Relaxed structures: I41/amd Sn(100) on I4/mmm TiH2(101)

6 cells of Sn(100) on 13 of TiH2(101), with [013] along [21-2]; the film is strained by +0.2% and −2.4% in the plane and +1.1% along its normal. The learned potential PET-MAD placed the film on the substrate, for up to three pairs of terminations. DFT then relaxed up to 6 Å on each side of the interface, with the rest of the substrate held and the rest of the film rigid, and the same atoms of each slab alone.

The interface (H104Sn48Ti52), relaxed in r2SCAN+rVV10:
204
Lattice="-10.632 2.7287 0 2.5796 -10.915 0 0 0 33.6" pbc="T T F"
H -3.055 -9.371 6.894
H 0.019 -9.371 6.894
H -7.541 -6.643 6.894
H -4.468 -6.643 6.894
H -1.395 -6.643 6.894
H -8.954 -3.914 6.894
H -5.881 -3.914 6.894
H -2.808 -3.914 6.894
H 0.265 -3.914 6.894
H -7.294 -1.185 6.894
H -4.221 -1.185 6.894
H -1.148 -1.185 6.894
H -8.707 1.544 6.894
Ti -4.562 -8.454 7.678
Ti -1.489 -8.454 7.678
Ti 1.584 -8.454 7.678
Ti -5.975 -5.726 7.678
Ti -2.902 -5.726 7.678
Ti 0.171 -5.726 7.678
Ti -7.388 -2.997 7.678
Ti -4.315 -2.997 7.678
Ti -1.242 -2.997 7.678
Ti -8.801 -0.268 7.678
Ti -5.728 -0.268 7.678
Ti -2.655 -0.268 7.678
Ti -10.215 2.461 7.678
H 1.463 -10.251 8.269
H -6.096 -7.522 8.269
H -3.023 -7.522 8.269
H 0.05 -7.522 8.269
H -7.509 -4.793 8.269
H -4.436 -4.793 8.269
H -1.363 -4.793 8.269
H -8.922 -2.065 8.269
H -5.849 -2.065 8.269
H -2.776 -2.065 8.269
H 0.297 -2.065 8.269
H -7.262 0.664 8.269
H -4.189 0.664 8.269
H -4.627 -8.411 9.52
H -1.554 -8.411 9.52
H 1.519 -8.411 9.52
H -6.04 -5.682 9.52
H -2.967 -5.682 9.52
H 0.106 -5.682 9.52
H -7.453 -2.953 9.52
H -4.38 -2.953 9.52
H -1.307 -2.953 9.52
H -8.866 -0.225 9.52
H -5.794 -0.225 9.52
H -2.72 -0.225 9.52
H -10.28 2.504 9.52
Ti 1.399 -10.203 10.176
Ti -6.16 -7.474 10.176
Ti -3.087 -7.474 10.176
Ti -0.014 -7.474 10.176
Ti -7.574 -4.746 10.176
Ti -4.501 -4.746 10.176
Ti -1.428 -4.746 10.176
Ti -8.987 -2.017 10.176
Ti -5.914 -2.017 10.176
Ti -2.841 -2.017 10.176
Ti 0.232 -2.017 10.176
Ti -7.327 0.712 10.176
Ti -4.254 0.712 10.176
H -3.207 -9.272 10.791
H -0.134 -9.272 10.791
H -7.693 -6.543 10.791
H -4.62 -6.543 10.791
H -1.547 -6.543 10.791
H 1.526 -6.543 10.791
H -6.033 -3.814 10.791
H -2.96 -3.814 10.791
H 0.113 -3.814 10.791
H -7.446 -1.086 10.791
H -4.374 -1.086 10.791
H -1.301 -1.086 10.791
H -8.86 1.643 10.791
H 1.32 -10.132 12.073
H -6.244 -7.41 12.081
H -3.169 -7.412 12.084
H -0.089 -7.399 12.085
H -7.66 -4.677 12.087
H -4.598 -4.69 12.084
H -1.509 -4.685 12.079
H -9.055 -1.959 12.086
H -5.995 -1.97 12.085
H -2.928 -1.963 12.072
H 0.159 -1.959 12.072
H -7.396 0.761 12.083
H -4.33 0.773 12.079
Ti -3.283 -9.207 12.712
Ti -0.214 -9.188 12.701
Ti -7.78 -6.461 12.711
Ti -4.713 -6.477 12.72
Ti -1.633 -6.47 12.716
Ti 1.447 -6.468 12.736
Ti -6.134 -3.753 12.734
Ti -3.063 -3.759 12.696
Ti 0.035 -3.755 12.698
Ti -7.516 -1.034 12.727
Ti -4.464 -1.026 12.702
Ti -1.387 -1.017 12.674
Ti -8.931 1.706 12.694
H -1.494 -2.83 13.313
H -2.906 -0.091 13.316
H -10.456 2.636 13.323
H -4.801 -8.286 13.365
H -1.733 -8.272 13.368
H 1.336 -8.269 13.386
H -6.229 -5.553 13.393
H -3.159 -5.557 13.373
H -0.075 -5.55 13.38
H -7.638 -2.826 13.417
H -4.575 -2.834 13.368
H -9.038 -0.101 13.354
H -5.971 -0.099 13.378
H -3.289 -9.191 14.601
H -0.227 -9.167 14.591
H -7.808 -6.465 14.604
H -4.74 -6.467 14.611
H 1.416 -6.456 14.647
H -1.657 -6.436 14.607
H -6.154 -3.735 14.645
H -3.088 -3.736 14.585
H -0.002 -3.713 14.588
H -7.541 -1.007 14.632
H -4.467 -1.004 14.597
H -1.407 -0.995 14.58
H -8.949 1.723 14.574
Ti -1.553 -2.787 15.217
Ti -2.919 -0.052 15.222
Ti -10.479 2.634 15.23
Ti -4.818 -8.28 15.3
Ti 1.31 -8.291 15.34
Ti -1.741 -8.238 15.305
Ti -6.271 -5.557 15.348
Ti -3.198 -5.522 15.318
Ti -0.124 -5.485 15.32
Ti -4.577 -2.798 15.302
Ti -5.961 -0.078 15.323
Ti -9.093 -0.046 15.274
Ti -7.668 -2.803 15.397
H -6.354 -7.377 15.742
H -3.277 -7.337 15.722
H -0.019 -1.86 15.748
H -7.507 0.828 15.73
H -4.412 0.866 15.745
H 1.212 -10.148 15.829
H -0.193 -7.304 15.758
H -7.79 -4.626 15.834
H -4.724 -4.605 15.768
H -1.651 -4.573 15.766
H -6.076 -1.881 15.823
H -9.192 -1.834 15.779
H -2.993 -1.831 15.786
Sn -3.336 -9.171 17.828
Sn -0.174 -9.051 17.841
Sn -4.803 -6.521 17.83
Sn -1.783 -6.387 17.846
Sn -0.335 -3.388 17.83
Sn -4.061 -0.819 17.848
Sn -9.071 1.603 17.817
Sn -7.906 -6.71 17.863
Sn 1.206 -6.069 17.909
Sn -6.376 -3.901 17.932
Sn -3.308 -3.648 17.863
Sn -7.361 -0.97 17.852
Sn -6.587 -1.341 20.729
Sn 2.262 -10.316 20.78
Sn -2.903 -9.432 20.787
Sn -0.053 -8.311 20.792
Sn -4.847 -6.947 20.807
Sn -2.005 -5.864 20.808
Sn 1.296 -5.492 20.813
Sn -7.072 -4.789 20.789
Sn -4.216 -3.606 20.818
Sn -0.792 -3.046 20.79
Sn -3.076 -0.827 20.753
Sn -8.766 1.172 20.786
Sn -3.051 -9.033 23.782
Sn 0.384 -8.49 23.785
Sn -8.046 -8.035 23.785
Sn -5.253 -6.758 23.782
Sn -1.818 -6.216 23.785
Sn 0.975 -4.939 23.782
Sn -7.455 -4.485 23.782
Sn -4.02 -3.942 23.785
Sn -1.227 -2.665 23.782
Sn -6.222 -1.668 23.785
Sn -3.429 -0.391 23.782
Sn -8.424 0.606 23.785
Sn 2.305 -10.439 26.742
Sn -2.771 -9.36 26.738
Sn 0.103 -8.165 26.742
Sn -4.973 -7.086 26.738
Sn -2.099 -5.891 26.742
Sn -7.175 -4.812 26.738
Sn -4.301 -3.617 26.742
Sn -0.946 -2.993 26.738
Sn -9.377 -2.538 26.738
Sn -6.503 -1.343 26.742
Sn -3.148 -0.719 26.738
Sn -8.705 0.931 26.742

The strained slab of I41/amd Sn(100) alone (Sn48), relaxed in r2SCAN+rVV10:
48
Lattice="-10.632 2.7287 0 2.5796 -10.915 0 0 0 22.4" pbc="T T F"
Sn -3.048 -9.017 6.83
Sn 0.48 -8.573 6.833
Sn -7.951 -8.119 6.834
Sn -5.251 -6.744 6.83
Sn -1.722 -6.299 6.833
Sn 0.977 -4.924 6.83
Sn -7.452 -4.47 6.83
Sn -3.924 -4.025 6.834
Sn -1.224 -2.65 6.83
Sn -6.127 -1.752 6.834
Sn -3.427 -0.376 6.83
Sn -8.328 0.523 6.833
Sn 2.292 -10.417 9.72
Sn -2.66 -9.442 9.717
Sn 0.091 -8.143 9.719
Sn -4.862 -7.169 9.717
Sn -2.112 -5.869 9.719
Sn -7.064 -4.895 9.717
Sn -4.313 -3.595 9.72
Sn -0.835 -3.075 9.717
Sn -9.266 -2.621 9.717
Sn -6.515 -1.321 9.72
Sn -3.038 -0.802 9.717
Sn -8.717 0.953 9.719
Sn -3 -9.064 12.681
Sn 0.435 -8.521 12.683
Sn -7.995 -8.067 12.683
Sn -5.202 -6.79 12.681
Sn -1.767 -6.247 12.683
Sn 1.026 -4.971 12.681
Sn -7.404 -4.516 12.681
Sn -3.969 -3.973 12.683
Sn -1.176 -2.697 12.681
Sn -6.171 -1.699 12.683
Sn -3.378 -0.423 12.681
Sn -8.372 0.574 12.683
Sn 2.356 -10.47 15.641
Sn -2.72 -9.391 15.636
Sn 0.154 -8.197 15.641
Sn -4.922 -7.117 15.636
Sn -2.048 -5.923 15.641
Sn -7.124 -4.843 15.636
Sn -4.25 -3.649 15.641
Sn -0.895 -3.024 15.636
Sn -9.325 -2.569 15.636
Sn -6.452 -1.375 15.641
Sn -3.097 -0.75 15.636
Sn -8.654 0.899 15.641
